Relaxed point defects in Y2PoSiO4 (Pbcm)

Each is one defect in a periodic cell, named by the atoms that it adds and removes. Nearby atoms may have rearranged, and its site needn't be the most stable one. Unless it was free, the lattice is the bulk crystal's, which may come from another functional.

One interstitial H atom (HO64Po16Si16Y32, charge +1), loosely relaxed in r2SCAN:
129
Lattice="0 6.9966 -11.1337 0 6.9966 11.1337 12.3727 6.9966 0" pbc="T T T"
Po 2.517 9.853 -8.357
Y 5.508 10.713 -8.366
Po 9.868 13.384 -8.378
Y 0.671 7.21 -8.344
O 0.295 5.305 -6.856
O 5.88 8.847 -6.862
O 6.474 12.341 -6.889
O 12.068 15.836 -6.87
O 1.676 7.473 -5.929
O 4.487 10.987 -5.938
O 10.648 10.966 -5.851
O 7.877 14.471 -5.95
Y 8.539 12.182 -5.719
Y 2.375 5.229 -5.572
Si 0.72 8.743 -5.571
Y 3.807 8.733 -5.586
Si 6.903 8.741 -5.561
Si 5.458 12.245 -5.578
Si 11.643 12.224 -5.556
Y 9.999 15.704 -5.592
O 4.502 6.496 -5.192
O 1.702 9.991 -5.215
O 7.885 9.992 -5.205
O 10.69 13.504 -5.248
O 5.873 8.644 -4.267
O 6.485 12.146 -4.287
O 12.071 15.65 -4.27
O 0.281 5.121 -4.245
Y 0.69 3.248 -2.785
Po 3.675 4.131 -2.785
Y 5.547 6.774 -2.785
Po 2.542 7.646 -2.784
Po 8.748 7.755 -2.786
H 10.592 10.008 -2.783
Y 0.659 10.288 -2.785
Y 6.765 10.282 -2.786
Po 3.661 11.137 -2.785
Po 9.649 11.58 -2.783
Y 5.527 13.769 -2.784
Y 11.822 13.83 -2.784
Po 8.76 14.673 -2.785
O 0.282 5.122 -1.323
O 6.505 5.142 -1.304
O 5.873 8.645 -1.301
O 12.061 8.636 -1.292
O 0.312 12.13 -1.304
O 6.485 12.144 -1.281
O 5.885 15.62 -1.304
O 12.072 15.65 -1.298
O 1.691 2.995 -0.373
O 4.501 6.495 -0.374
O 10.681 6.478 -0.373
O 1.704 9.99 -0.351
O 7.888 9.99 -0.363
O 7.878 16.972 -0.365
O 4.48 13.497 -0.347
O 10.689 13.504 -0.32
Si 0.714 1.745 0.003
Y 2.377 5.228 0.005
Si 5.474 5.241 -0.008
Y 8.566 5.205 0.012
Si 0.72 8.742 0.003
Y 3.806 8.733 0.019
Si 6.903 8.741 -0.008
Y 2.381 12.238 0.01
Si 5.457 12.244 0.01
Si 11.643 12.224 -0.013
Y 3.803 15.734 -0.003
Si 6.901 15.72 0.002
Y 9.998 15.703 0.024
Si 11.661 19.223 -0.007
Y 9.997 8.673 0.075
Y 8.539 12.179 0.153
O 10.647 10.966 0.283
O 4.499 3.985 0.355
O 1.678 7.473 0.362
O 7.869 7.478 0.36
O 4.484 10.987 0.37
O 1.688 14.484 0.372
O 7.879 14.47 0.379
O 10.689 17.968 0.367
O 0.295 5.304 1.288
O 6.497 5.337 1.293
O 5.88 8.847 1.293
O 12.066 8.847 1.307
O 0.311 12.336 1.294
O 6.473 12.339 1.321
O 5.873 15.83 1.298
O 12.068 15.836 1.302
Po 3.666 6.356 2.764
Y 0.671 7.21 2.776
Y 6.825 7.225 2.762
Po 2.515 9.853 2.791
Po 8.697 9.893 2.781
Y 5.508 10.713 2.799
Y 11.739 10.708 2.809
Po 3.667 13.355 2.802
Po 9.868 13.383 2.809
Y 6.826 14.22 2.804
Po 8.697 16.888 2.786
Y 11.738 17.706 2.757
O 0.312 5.339 4.271
O 5.872 8.834 4.267
O 6.496 12.335 4.272
O 12.065 15.845 4.259
O 1.686 7.487 5.194
O 4.502 10.982 5.21
O 10.691 10.971 5.198
O 7.869 14.476 5.203
Y 9.998 15.67 5.49
Y 2.38 5.242 5.555
Si 0.713 8.742 5.562
Y 3.803 8.737 5.569
Si 6.9 8.724 5.562
Si 5.474 12.239 5.574
Y 8.564 12.203 5.554
Si 11.662 12.226 5.572
O 4.481 6.502 5.912
O 1.689 9.993 5.94
O 7.876 9.977 5.93
O 10.683 13.476 5.938
O 0.312 5.134 6.869
O 5.885 8.623 6.869
O 6.505 12.139 6.87
O 12.06 15.633 6.857
Po 2.515 7.619 8.35
Y 6.821 10.278 8.349
Po 9.824 11.143 8.349
Y 11.705 13.772 8.35

One interstitial H atom (HO64Po16Si16Y32, charge -1), relaxed in r2SCAN:
129
Lattice="0 6.9966 -11.1337 0 6.9966 11.1337 12.3727 6.9966 0" pbc="T T T"
Y 0.649 7.223 -8.374
Po 2.518 9.866 -8.356
Po 9.848 13.336 -8.365
Y 5.539 10.722 -8.315
O 0.306 5.364 -6.876
O 5.886 8.816 -6.861
O 6.503 12.365 -6.852
O 12.063 15.831 -6.872
O 1.699 7.492 -5.931
O 4.518 10.993 -5.947
O 10.686 10.999 -5.936
O 7.883 14.487 -5.914
Y 2.382 5.253 -5.579
Si 0.716 8.741 -5.577
Si 6.912 8.731 -5.568
Y 3.821 8.759 -5.551
Y 8.566 12.246 -5.566
Si 5.475 12.254 -5.556
Si 11.658 12.255 -5.576
Y 9.99 15.749 -5.551
O 4.49 6.506 -5.208
O 1.681 10.002 -5.213
O 7.867 10.009 -5.209
O 10.68 13.506 -5.213
O 0.307 5.158 -4.276
O 5.889 8.641 -4.26
O 6.489 12.15 -4.252
O 12.067 15.638 -4.274
Y 0.644 3.286 -2.803
Po 3.668 4.131 -2.8
Y 5.533 6.781 -2.782
Po 2.507 7.614 -2.778
Po 8.706 7.653 -2.757
Y 0.656 10.27 -2.798
Y 6.838 10.304 -2.76
Po 3.682 11.059 -2.814
Po 9.852 11.132 -2.794
Y 11.703 13.775 -2.78
Po 8.698 14.643 -2.781
Y 5.469 13.748 -2.731
O 0.305 5.144 -1.307
O 6.486 5.154 -1.303
O 5.875 8.679 -1.3
O 12.05 8.66 -1.31
O 0.304 12.14 -1.317
O 5.865 15.627 -1.269
O 12.068 15.65 -1.307
O 6.494 12.291 -1.21
O 4.244 13.417 -0.637
O 1.694 3.003 -0.378
O 4.51 6.543 -0.371
O 10.686 6.505 -0.372
O 1.696 10.001 -0.378
O 7.896 9.994 -0.385
O 10.696 13.507 -0.371
O 7.89 17.013 -0.408
Si 0.707 1.758 -0.016
Y 2.387 5.271 -0.02
Si 5.457 5.265 -0.004
Y 8.562 5.251 -0.02
Y 9.991 8.747 0
Si 0.718 8.75 -0.007
Y 3.822 8.835 -0.024
Si 6.903 8.761 -0.002
Y 2.4 12.247 -0.035
Y 8.549 12.226 0.009
Si 11.659 12.247 -0.004
Y 3.789 15.725 -0.018
Y 9.994 15.743 -0.001
Si 6.907 15.779 0.009
Si 11.66 19.241 -0.012
Si 5.484 12.486 0.144
O 4.442 4.034 0.319
O 1.674 14.494 0.344
O 10.678 17.989 0.343
O 1.695 7.504 0.366
O 7.863 7.498 0.373
O 10.684 10.992 0.359
O 4.515 11.137 0.437
O 7.914 14.544 0.393
H 5.717 13.873 0.791
O 6.485 5.344 1.293
O 0.315 5.351 1.29
O 5.872 8.859 1.289
O 12.06 8.852 1.288
O 0.298 12.351 1.293
O 12.064 15.852 1.288
O 5.914 16.022 1.306
O 6.687 12.057 1.367
Y 6.773 14.154 2.617
Po 3.67 6.363 2.782
Y 0.661 7.229 2.776
Y 6.839 7.216 2.777
Po 8.74 9.822 2.816
Po 2.519 9.873 2.773
Y 5.56 10.705 2.754
Y 11.719 10.722 2.783
Po 3.664 13.384 2.776
Po 9.853 13.358 2.785
Po 8.706 16.837 2.792
Y 11.71 17.717 2.777
O 12.05 15.853 4.249
O 0.315 5.352 4.262
O 5.88 8.828 4.269
O 6.5 12.362 4.271
O 1.67 7.503 5.166
O 4.496 10.999 5.202
O 10.694 10.991 5.192
O 7.924 14.489 5.278
Si 0.701 8.758 5.547
Y 3.805 8.752 5.546
Y 8.556 12.256 5.538
Y 2.379 5.255 5.554
Si 6.895 8.736 5.575
Si 11.663 12.247 5.56
Si 5.473 12.254 5.56
Y 9.983 15.742 5.567
O 4.479 6.496 5.93
O 1.672 10.018 5.9
O 7.859 10.003 5.932
O 10.695 13.502 5.932
O 12.046 15.66 6.843
O 0.316 5.146 6.857
O 5.865 8.642 6.869
O 6.492 12.153 6.866
Po 2.473 7.66 8.283
Y 6.841 10.269 8.339
Po 9.85 11.136 8.324
Y 11.708 13.775 8.335

One interstitial H atom (HO64Po16Si16Y32, atomic moments summing to 0.7 μB), relaxed in r2SCAN:
129
Lattice="0 6.9966 -11.1337 0 6.9966 11.1337 12.3727 6.9966 0" pbc="T T T"
Y 5.514 10.713 -8.365
Po 9.861 13.376 -8.357
Y 0.668 7.202 -8.322
Po 2.524 9.849 -8.339
O 0.294 5.307 -6.851
O 5.874 8.845 -6.866
O 6.468 12.347 -6.891
O 12.065 15.834 -6.865
O 1.669 7.472 -5.923
O 4.48 10.988 -5.941
O 10.656 10.958 -5.86
O 7.87 14.48 -5.945
Y 8.531 12.198 -5.667
Si 0.71 8.739 -5.561
Y 3.805 8.738 -5.569
Si 6.898 8.743 -5.566
Si 5.445 12.251 -5.587
Y 9.991 15.709 -5.593
Y 2.368 5.233 -5.541
Si 11.64 12.22 -5.549
O 4.499 6.499 -5.19
O 1.688 9.99 -5.204
O 7.871 9.998 -5.214
O 10.686 13.501 -5.231
O 5.87 8.643 -4.273
O 6.463 12.159 -4.293
O 12.058 15.646 -4.265
O 0.278 5.119 -4.244
Y 0.645 3.203 -2.782
Po 3.688 4.13 -2.783
Y 5.548 6.781 -2.785
Po 2.524 7.632 -2.784
Po 8.752 7.752 -2.787
H 10.963 9.966 -2.757
Y 0.65 10.283 -2.785
Y 6.799 10.298 -2.787
Po 3.655 11.128 -2.785
Po 9.578 11.534 -2.787
Y 5.539 13.77 -2.786
Y 11.764 13.8 -2.784
Po 8.729 14.749 -2.786
O 0.279 5.12 -1.324
O 6.513 5.161 -1.295
O 5.871 8.645 -1.297
O 0.306 12.141 -1.294
O 6.463 12.158 -1.276
O 5.878 15.628 -1.297
O 12.059 15.647 -1.303
O 12.099 8.551 -1.242
O 4.497 6.498 -0.376
O 1.691 9.989 -0.362
O 7.875 9.998 -0.357
O 1.697 2.985 -0.35
O 10.654 6.47 -0.346
O 4.465 13.503 -0.328
O 10.686 13.501 -0.338
O 7.868 16.993 -0.345
Si 0.737 1.724 0.038
Y 2.369 5.233 -0.026
Si 5.474 5.249 -0.005
Y 8.565 5.221 0.018
Si 0.711 8.739 -0.006
Y 3.805 8.739 0.001
Si 6.9 8.744 -0.005
Y 10.01 8.694 0.041
Y 2.377 12.24 0.013
Si 11.64 12.221 -0.02
Si 5.446 12.251 0.018
Y 3.806 15.743 -0.011
Si 6.897 15.733 0.004
Y 9.991 15.71 0.022
Si 11.654 19.226 0.001
Y 8.531 12.198 0.097
O 10.654 10.959 0.288
O 4.505 3.988 0.353
O 1.671 7.472 0.355
O 7.872 7.485 0.359
O 4.478 10.989 0.373
O 1.723 14.478 0.412
O 7.873 14.48 0.373
O 10.69 17.964 0.372
O 0.293 5.307 1.282
O 6.494 5.346 1.298
O 5.876 8.846 1.296
O 12.076 8.84 1.33
O 0.306 12.34 1.301
O 6.469 12.346 1.321
O 5.87 15.833 1.302
O 12.065 15.833 1.296
Po 3.661 6.344 2.748
Y 0.667 7.203 2.756
Y 6.828 7.224 2.767
Po 2.52 9.846 2.773
Po 8.703 9.88 2.774
Y 5.515 10.713 2.797
Y 11.733 10.705 2.802
Po 3.663 13.344 2.82
Po 9.859 13.375 2.789
Y 6.828 14.22 2.798
Po 8.7 16.875 2.789
Y 11.733 17.703 2.764
O 12.075 15.838 4.236
O 0.306 5.342 4.264
O 5.869 8.837 4.262
O 6.494 12.344 4.267
O 1.716 7.481 5.159
O 4.507 10.983 5.212
O 10.691 10.967 5.193
O 7.87 14.481 5.202
Si 0.733 8.724 5.53
Y 8.564 12.216 5.546
Y 10.008 15.689 5.518
Y 2.375 5.243 5.552
Y 3.806 8.746 5.576
Si 6.896 8.735 5.56
Si 5.474 12.246 5.571
Si 11.654 12.229 5.564
O 4.466 6.507 5.894
O 1.694 9.983 5.917
O 7.866 9.995 5.91
O 10.657 13.468 5.91
O 12.091 15.558 6.812
O 0.305 5.143 6.86
O 5.878 8.631 6.862
O 6.513 12.157 6.86
Po 2.53 7.607 8.35
Y 6.822 10.297 8.349
Po 9.832 11.172 8.349
Y 11.714 13.787 8.349
